Relaxed structures from a DFT study of SiCH3 adsorbed on Si-terminated NiSi2(111)

They can include metastable forms and reference structures, such as a clean host or a free molecule. Learned potentials proposed many of the starting structures, and made any amorphous part.

A slab (CH3Ni36Si73), relaxed in rev-vdW-DF2 with the first 54 atoms held:
113
Lattice="11.5344 0 0 -5.7672 9.9891 0 0 0 27.5" pbc="T T F"
Si 0 2.22 6
Si 3.845 2.22 6
Si 7.69 2.22 6
Si -1.922 5.55 6
Si 1.922 5.55 6
Si 5.767 5.55 6
Si -3.845 8.879 6
Si 0 8.879 6
Si 3.845 8.879 6
Ni 1.922 1.11 6.785
Ni 5.767 1.11 6.785
Ni 9.612 1.11 6.785
Ni 0 4.44 6.785
Ni 3.845 4.44 6.785
Ni 7.69 4.44 6.785
Ni -1.922 7.769 6.785
Ni 1.922 7.769 6.785
Ni 5.767 7.769 6.785
Si 0 0 7.57
Si 3.845 0 7.57
Si 7.69 0 7.57
Si -1.922 3.33 7.57
Si 1.922 3.33 7.57
Si 5.767 3.33 7.57
Si -3.845 6.659 7.57
Si 0 6.659 7.57
Si 3.845 6.659 7.57
Si 1.922 1.11 9.139
Si 5.767 1.11 9.139
Si 9.612 1.11 9.139
Si 0 4.44 9.139
Si 3.845 4.44 9.139
Si 7.69 4.44 9.139
Si -1.922 7.769 9.139
Si 1.922 7.769 9.139
Si 5.767 7.769 9.139
Ni 0 0 9.924
Ni 3.845 0 9.924
Ni 7.69 0 9.924
Ni -1.922 3.33 9.924
Ni 1.922 3.33 9.924
Ni 5.767 3.33 9.924
Ni -3.845 6.659 9.924
Ni 0 6.659 9.924
Ni 3.845 6.659 9.924
Si 0 2.22 10.709
Si 3.845 2.22 10.709
Si 7.69 2.22 10.709
Si -1.922 5.55 10.709
Si 1.922 5.55 10.709
Si 5.767 5.55 10.709
Si -3.845 8.879 10.709
Si 0 8.879 10.709
Si 3.845 8.879 10.709
Si -1.889 3.312 12.28
Si 1.953 3.312 12.279
Si 5.797 3.297 12.273
Si -3.801 6.634 12.272
Si 0.032 6.639 12.28
Si 3.864 6.635 12.271
Si -5.736 9.985 12.271
Si -1.879 9.98 12.273
Si 1.939 9.98 12.272
Ni 5.8 5.504 13.041
Ni -3.788 8.874 13.041
Ni 3.852 8.875 13.038
Ni 0.035 2.203 13.065
Ni 3.877 2.202 13.08
Ni 7.724 2.202 13.078
Ni -1.887 5.529 13.064
Ni 1.955 5.528 13.065
Ni 0.033 8.859 13.078
Si 5.799 7.751 13.649
Si 1.958 1.09 13.876
Si 5.801 1.09 13.88
Si 9.649 1.092 13.874
Si 0.036 4.419 13.873
Si 3.88 4.418 13.876
Si 7.728 4.42 13.872
Si -1.886 7.746 13.873
Si 1.957 7.746 13.874
Si 5.822 5.495 15.426
Si -3.77 8.86 15.426
Si 3.882 8.858 15.422
Si 0.056 2.201 15.457
Si 3.893 2.192 15.471
Si 7.749 2.192 15.469
Si -1.857 5.512 15.458
Si 1.966 5.51 15.456
Si 0.054 8.841 15.469
Ni 5.823 7.738 15.839
Ni 1.965 1.073 16.187
Ni 5.823 1.078 16.183
Ni 9.68 1.074 16.185
Ni 0.055 4.408 16.179
Ni 3.898 4.422 16.188
Ni 7.747 4.421 16.184
Ni -1.878 7.729 16.184
Ni 1.988 7.728 16.186
Si -1.871 3.297 16.912
Si 1.977 3.299 16.916
Si 5.821 3.31 16.922
Si 0.054 6.631 16.912
Si -1.878 9.952 16.922
Si 1.986 9.952 16.917
Si 3.969 6.669 16.991
Si 7.672 6.67 16.992
Si 5.821 9.877 16.99
Si 5.818 7.74 18.199
C 5.813 7.751 20.089
H 5.814 6.718 20.463
H 4.915 8.27 20.451
H 6.708 8.272 20.455

A slab (CH3Ni36Si73), relaxed in rev-vdW-DF2 with the first 54 atoms held:
113
Lattice="11.5344 0 0 -5.7672 9.9891 0 0 0 27.5" pbc="T T F"
Si 0 2.22 6
Si 3.845 2.22 6
Si 7.69 2.22 6
Si -1.922 5.55 6
Si 1.922 5.55 6
Si 5.767 5.55 6
Si -3.845 8.879 6
Si 0 8.879 6
Si 3.845 8.879 6
Ni 1.922 1.11 6.785
Ni 5.767 1.11 6.785
Ni 9.612 1.11 6.785
Ni 0 4.44 6.785
Ni 3.845 4.44 6.785
Ni 7.69 4.44 6.785
Ni -1.922 7.769 6.785
Ni 1.922 7.769 6.785
Ni 5.767 7.769 6.785
Si 0 0 7.57
Si 3.845 0 7.57
Si 7.69 0 7.57
Si -1.922 3.33 7.57
Si 1.922 3.33 7.57
Si 5.767 3.33 7.57
Si -3.845 6.659 7.57
Si 0 6.659 7.57
Si 3.845 6.659 7.57
Si 1.922 1.11 9.139
Si 5.767 1.11 9.139
Si 9.612 1.11 9.139
Si 0 4.44 9.139
Si 3.845 4.44 9.139
Si 7.69 4.44 9.139
Si -1.922 7.769 9.139
Si 1.922 7.769 9.139
Si 5.767 7.769 9.139
Ni 0 0 9.924
Ni 3.845 0 9.924
Ni 7.69 0 9.924
Ni -1.922 3.33 9.924
Ni 1.922 3.33 9.924
Ni 5.767 3.33 9.924
Ni -3.845 6.659 9.924
Ni 0 6.659 9.924
Ni 3.845 6.659 9.924
Si 0 2.22 10.709
Si 3.845 2.22 10.709
Si 7.69 2.22 10.709
Si -1.922 5.55 10.709
Si 1.922 5.55 10.709
Si 5.767 5.55 10.709
Si -3.845 8.879 10.709
Si 0 8.879 10.709
Si 3.845 8.879 10.709
Si -1.896 3.312 12.277
Si 1.947 3.316 12.273
Si 5.788 3.3 12.271
Si -3.809 6.639 12.274
Si 0.029 6.645 12.277
Si 3.875 6.636 12.275
Si -5.732 9.975 12.275
Si -1.886 9.986 12.271
Si 1.954 9.971 12.277
Ni 5.799 5.508 13.041
Ni -3.793 8.872 13.041
Ni 0.03 2.201 13.056
Ni 3.86 2.211 13.093
Ni 7.714 2.197 13.065
Ni -1.888 5.53 13.061
Ni 1.954 5.532 13.056
Ni 0.031 8.87 13.065
Ni 3.878 8.86 13.068
Si 5.818 7.74 13.77
Si 1.944 1.089 13.888
Si 5.788 1.098 13.871
Si 9.643 1.091 13.853
Si 0.036 4.419 13.861
Si 3.873 4.431 13.888
Si 7.721 4.416 13.858
Si -1.886 7.754 13.858
Si 1.955 7.752 13.853
Si 0.037 2.219 15.443
Si -1.877 5.523 15.44
Si 1.941 5.518 15.443
Si 5.813 5.486 15.423
Si 3.924 8.833 15.447
Si -3.768 8.871 15.423
Si 3.858 2.212 15.483
Si 7.731 2.174 15.451
Si 0.06 8.866 15.451
Ni 5.904 7.69 16.016
Ni 9.662 1.07 16.15
Ni 1.981 7.746 16.15
Ni 1.928 1.081 16.21
Ni 5.789 1.097 16.175
Ni 0.029 4.423 16.17
Ni 3.872 4.449 16.21
Ni 7.74 4.393 16.166
Ni -1.857 7.748 16.166
Si -1.879 3.283 16.894
Si 1.948 3.314 16.928
Si 5.8 3.32 16.906
Si -3.779 6.621 16.891
Si 0.062 6.645 16.894
Si -1.898 9.965 16.906
Si 1.965 9.964 16.921
Si 3.901 6.695 17.012
Si 5.764 9.922 17.012
Si 5.408 7.976 18.301
C 6.274 7.473 19.908
H 6.376 6.381 19.972
H -4.265 7.933 19.976
H 5.665 7.822 20.756
